Relaxed crystal structures

WReAl (I4mm), relaxed in r2SCAN:
{"group": "I4mm", "cell": {"a": 3.117, "c": 9.176}, "sites": [["Al", "2a", 0, 0, 0], ["W", "2a", 0, 0, 0.322], ["Re", "2a", 0, 0, 0.6686]]}

Nb2W (I4/mmm), relaxed in r2SCAN:
{"group": "I4/mmm", "cell": {"a": 3.238, "c": 9.846}, "sites": [["W", "2a", 0, 0, 0], ["Nb", "4e", 0, 0, 0.3382]]}
